Relaxed surfaces of Th3N4 (I-43d)

Miller indices refer to the conventional cell with roughly a = 7.6 Å. A slab's termination, or an adsorbate's site, needn't be the most stable one. Unless it was free, the lattice is the bulk crystal's, which may come from another functional.

A (211) slab (32 N and 24 Th atoms), relaxed in r2SCAN with the first 20 atoms held:
56
Lattice="6.6157 0 0 0 10.8034 0 0 0 28.0947" pbc="T T F"
Th 6.064 7.427 12.448
Th 2.757 8.778 12.448
N 1.958 6.008 12.488
N 5.266 10.197 12.488
Th 3.859 1.35 12.838
Th 0.551 4.051 12.838
N 1.958 0 13.538
N 5.266 5.402 13.538
N 6.368 2.095 14.047
N 3.06 3.307 14.047
N 0.743 8.103 14.397
N 4.05 8.103 14.397
Th 2.757 6.077 14.787
Th 6.064 10.128 14.787
N 4.163 0.606 15.607
Th 1.654 2.026 15.567
Th 4.962 3.376 15.567
N 0.855 4.795 15.607
Th 6.064 6.752 15.957
Th 2.757 9.453 15.957
N 2.546 1.713 8.019
Th 4.824 6.374 8.411
N 6.386 8.018 8.394
N 3.193 8.441 8.45
Th 1.83 10.415 8.512
Th 1.249 3.368 9.081
N 3.056 4.869 9.226
Th 4.394 2.026 9.315
N 6.535 5.258 9.344
N 6.409 0.659 9.393
Th 1.567 7.04 9.499
Th 5.092 9.393 9.771
N 3.273 0.158 10.285
N 4.352 7.248 10.857
N 0.9 8.82 10.994
N 1.908 2.865 11.208
N 5.179 2.751 11.333
Th 3.77 4.771 11.625
Th 0.539 0.726 11.748
N 4.232 5.328 16.494
N 0.927 10.778 16.474
N 5.254 8.943 17.016
N 2.193 7.498 17.175
N 6.022 2.548 17.568
N 2.775 2.616 17.642
Th 4.564 0.698 17.95
Th 1.893 5.08 18.11
N 6.287 6.463 18.405
Th 0.62 8.995 18.518
N 2.773 9.961 18.695
Th 4.021 7.89 18.763
Th 5.292 4.496 19.04
Th 1.138 1.728 19.109
N 6.23 0 19.384
N 3.496 5.881 19.491
N 0.711 3.824 19.727

A (110) slab (32 N and 24 Th atoms), relaxed in r2SCAN with the first 22 atoms held:
56
Lattice="7.6392 0 0 0 10.8034 0 0 0 26.4234" pbc="T T F"
N 3.391 2.701 11.255
N 7.21 8.103 11.255
N 6.158 0.606 11.861
N 0.429 3.307 11.861
N 2.339 6.008 11.861
N 4.248 8.709 11.861
N 1.481 0 12.468
Th 3.82 0.675 12.537
N 5.301 5.402 12.468
Th 0 6.077 12.537
Th 2.865 4.051 13.212
Th 6.684 9.453 13.212
Th 0 2.026 13.887
Th 3.82 7.427 13.887
N 5.301 2.701 13.956
N 1.481 8.103 13.956
N 2.339 2.095 14.562
N 0.429 4.795 14.562
N 6.158 7.496 14.562
N 4.248 10.197 14.562
N 7.21 0 15.168
N 3.391 5.402 15.168
Th 6.725 3.832 8.15
Th 0.178 7.874 8.447
N 1.26 3.034 8.691
N 5.637 8.148 8.723
Th 3.643 2.189 8.926
N 4.524 4.442 9.109
N 6.05 1.994 9.243
N 2.204 7.267 9.243
N 0.298 9.999 9.338
N 7.265 5.539 9.471
Th 2.001 5.02 9.826
Th 5.587 10.118 9.881
N 3.323 0.233 9.972
Th 4.968 6.666 10.262
Th 0.779 1.258 10.397
Th 1.997 8.792 11.077
Th 5.728 3.339 11.43
Th 1.908 10.165 14.994
Th 5.817 4.713 15.346
Th 4.599 1.442 16.027
Th 1.149 6.838 16.161
N 7.143 2.468 16.451
Th 1.768 3.386 16.543
Th 5.821 8.484 16.598
N 3.445 7.966 16.952
N 4.118 3.506 17.085
N 2.23 0.707 17.18
N 6.024 6.237 17.18
N 0.704 9.063 17.315
Th 7.463 0.512 17.497
N 1.818 5.356 17.7
N 5.08 10.47 17.733
Th 3.998 5.631 17.977
Th 2.905 9.672 18.273

A (211) slab (32 N and 24 Th atoms), relaxed in r2SCAN with the first 22 atoms held:
56
Lattice="6.6157 0 0 0 10.8034 0 0 0 27.5856" pbc="T T F"
Th 0.551 0.675 11.669
Th 3.859 4.727 11.669
Th 6.064 7.427 12.448
Th 2.757 8.778 12.448
N 1.958 6.008 12.488
N 5.266 10.197 12.488
Th 3.859 1.35 12.838
Th 0.551 4.051 12.838
N 1.958 0 13.538
N 5.266 5.402 13.538
N 6.368 2.095 14.047
N 3.06 3.307 14.047
N 0.743 8.103 14.397
N 4.05 8.103 14.397
Th 2.757 6.077 14.787
Th 6.064 10.128 14.787
N 4.163 0.606 15.607
Th 1.654 2.026 15.567
Th 4.962 3.376 15.567
N 0.855 4.795 15.607
Th 6.064 6.752 15.957
Th 2.757 9.453 15.957
N 2.542 1.694 8.164
N 5.85 3.707 8.164
N 6.435 7.724 8.487
N 3.128 8.481 8.487
Th 5.124 5.828 8.564
Th 1.816 10.377 8.564
Th 4.553 2.074 9.16
Th 1.245 3.327 9.16
N 6.394 0.534 9.435
N 3.086 4.868 9.435
Th 1.698 7.002 9.639
Th 5.006 9.203 9.639
N 6.323 5.47 10.559
N 3.015 10.735 10.559
N 4.143 7.499 11.085
N 0.835 8.706 11.085
N 5.175 2.638 11.427
N 1.867 2.764 11.427
N 0.913 0.145 16.736
N 4.22 5.257 16.736
N 2.031 7.402 17.231
N 5.339 8.803 17.231
Th 4.885 0.507 17.956
Th 1.577 4.895 17.956
N 3.28 2.543 18.074
N 6.588 2.859 18.074
N 6.211 6.225 18.649
N 2.903 9.981 18.649
Th 3.884 7.626 18.7
Th 0.576 8.58 18.7
Th 1.527 1.157 18.973
Th 4.835 4.245 18.973
N 3.136 5.657 19.489
N 6.444 10.548 19.489

A (100) slab (24 N and 18 Th atoms), relaxed in r2SCAN with the first 16 atoms held:
42
Lattice="7.6392 0 0 0 7.6392 0 0 0 27.0788" pbc="T T F"
N 2.339 5.301 11.63
N 5.301 6.158 11.63
Th 2.865 0 12.058
Th 4.774 3.82 12.058
N 5.301 1.481 12.487
N 2.339 2.339 12.487
Th 0 1.91 13.013
N 7.21 4.248 13.539
N 0.429 7.21 13.539
Th 1.91 4.774 13.968
Th 5.729 6.684 13.968
N 4.248 4.248 14.397
N 3.391 7.21 14.397
Th 3.82 1.91 14.923
N 6.158 1.481 15.449
N 1.481 2.339 15.449
N 0.431 2.049 8.185
Th 0.616 7.389 8.32
Th 6.856 3.975 8.403
N 6.2 6.344 8.674
N 1.303 5.142 8.78
Th 3.742 5.711 9.331
N 4.274 3.498 9.649
N 3.415 0.352 9.727
Th 1.914 2.667 10.006
Th 5.686 0.992 10.204
N 0.408 0.341 10.54
N 7.15 3.388 10.578
Th 0.025 5.683 11.305
Th 0.872 0.048 15.905
Th 6.727 3.845 15.939
N 1.409 5.428 16.206
N 6.014 6.08 16.283
Th 3.729 5.598 16.982
N 4.329 3.133 17.094
N 3.471 0.39 17.387
Th 5.644 1.184 17.752
Th 2.094 2.52 17.936
N 0.137 0.197 18.091
N 7.509 3.411 18.061
Th 0.435 5.561 18.652
N 2.407 4.703 18.774

A (310) slab (40 N and 30 Th atoms), relaxed in r2SCAN with the first 28 atoms held:
70
Lattice="7.6392 0 0 -3.8196 12.0786 0 0 0 27.1563" pbc="T T F"
N 0.429 9.121 11.434
Th 1.91 1.51 11.464
Th 3.82 4.529 11.464
N 1.481 3.895 11.705
N 3.391 9.934 11.705
N 7.21 0.937 11.828
N 5.301 6.976 11.828
Th 0.955 11.475 11.766
N 4.248 1.75 12.099
Th 0 6.341 12.068
Th -1.91 9.361 12.068
N 2.339 6.705 12.641
Th -0.955 3.02 12.974
N -1.481 11.413 13.307
N 4.248 4.289 13.849
Th 1.91 8.757 13.88
Th 3.82 11.777 13.88
N -0.429 5.103 14.12
N 1.481 11.142 14.12
N 1.481 2.145 14.244
Th 4.774 6.643 14.182
N -0.429 8.184 14.244
Th 3.82 1.51 14.484
Th 1.91 4.529 14.484
N 4.248 8.997 14.515
N 6.158 1.873 15.057
Th -0.955 10.267 15.39
N 2.339 6.582 15.723
N -0.624 4.167 8.279
Th 3.188 0.784 8.514
N 2.297 9.291 8.947
Th 1.507 4.222 9.051
Th -1.742 5.942 9.053
N 1.008 1.738 9.181
Th 0.03 9.176 9.189
N 5.37 0.125 9.304
N 3.665 2.713 9.322
Th 6.243 2.292 9.546
N 3.551 5.71 9.466
Th 3.738 10.894 9.542
N -2.277 8.891 9.565
N 0.378 6.665 9.698
N -1.146 11.541 10.272
Th 2.984 7.748 10.448
N 6.107 4.254 11.004
Th 0.003 7.008 16.196
N -3.321 11.647 16.336
Th 5.483 3.864 16.379
Th 0.912 1.907 16.474
N 3.453 0.386 16.551
N 1.091 9.308 16.562
N 3.055 3.422 16.672
N 5.426 6.207 16.652
Th 1.981 11.666 16.803
Th 3.666 8.492 16.986
N 0.101 4.026 17.498
N -1.715 9.207 17.712
N 6.002 1.607 18.05
Th 2.327 5.255 18.024
N 2.905 10.241 18.533
N 0.292 6.952 18.573
Th 3.684 1.59 18.654
N 3.521 6.987 18.737
Th -2.553 11.151 18.698
N 1.349 1.589 18.886
Th 0.667 9.316 18.878
Th -1.983 6.394 19.008
N 5.061 4.158 19.058
N -0.283 11.416 19.329
Th -0.562 2.946 19.361

A (321) slab (40 N and 30 Th atoms), relaxed in r2SCAN with the first 29 atoms held:
70
Lattice="6.6157 0 0 -2.2052 16.5025 0 0 0 26.745" pbc="T T F"
Th 0.551 12.23 11.357
N 4.163 5.365 11.664
N 3.06 13.616 11.664
N 3.06 8.708 11.789
Th 3.859 2.505 11.867
N 0.855 6.555 11.893
Th 1.654 15.471 12.378
N -0.248 14.013 12.81
Th 0.551 1.621 12.888
N 1.958 3.608 12.914
Th -0.551 5.01 13.143
Th 0.551 9.135 13.143
N -1.463 11.198 13.143
N 1.845 11.198 13.143
Th 2.757 6.336 13.399
N 5.266 7.722 13.706
N 4.163 15.973 13.706
N 5.266 2.815 13.831
N 3.06 0.662 13.935
Th 3.859 13.114 13.909
Th 3.859 9.577 14.419
N 1.958 8.119 14.852
Th 0.551 12.23 14.93
N 1.958 14.217 14.956
Th 2.757 3.242 15.185
N 0.743 5.304 15.185
N 4.05 5.304 15.185
Th -0.551 15.618 15.185
Th 4.962 0.442 15.44
N 5.583 2.127 8.248
N 3.864 15.441 8.941
Th 4.965 4.209 8.959
Th 4.298 0.31 9.072
N -0.297 6.055 9.183
Th 2.871 13.389 9.152
N 3.004 6.98 9.345
Th 0.884 1.818 9.366
N 2.924 3.131 9.636
Th 1.64 8.714 9.808
N 2.185 11.152 9.793
N 1.102 14.702 9.964
N -1.48 12.69 10.097
Th 1.653 5.217 10.19
Th 4.944 7.324 10.641
N -0.183 3.394 10.705
N -0.301 9.439 10.92
Th -1.455 14.992 10.896
N 1.886 0.715 11.148
Th 4.075 10.856 11.132
N 5.137 0.651 11.154
N -0.328 9.889 15.736
N -1.282 13.384 15.811
N 0.827 1.666 15.902
Th -0.808 7.36 15.949
N 3.052 11.3 16.007
Th -0.397 3.615 16.45
N 4.119 2.203 16.798
Th 2.421 6.299 16.898
N 3.811 8.406 17.009
Th 1.652 9.716 17.139
Th 2.59 13.792 17.24
N 4.147 15.491 17.257
N 0.674 15.884 17.289
Th 4.948 10.921 17.451
N 1.577 3.756 17.591
N 0.821 7.636 17.576
N 0.45 12.145 17.661
Th 2.206 1.53 17.897
Th -0.812 14.158 18.225
N 4.147 12.715 18.553
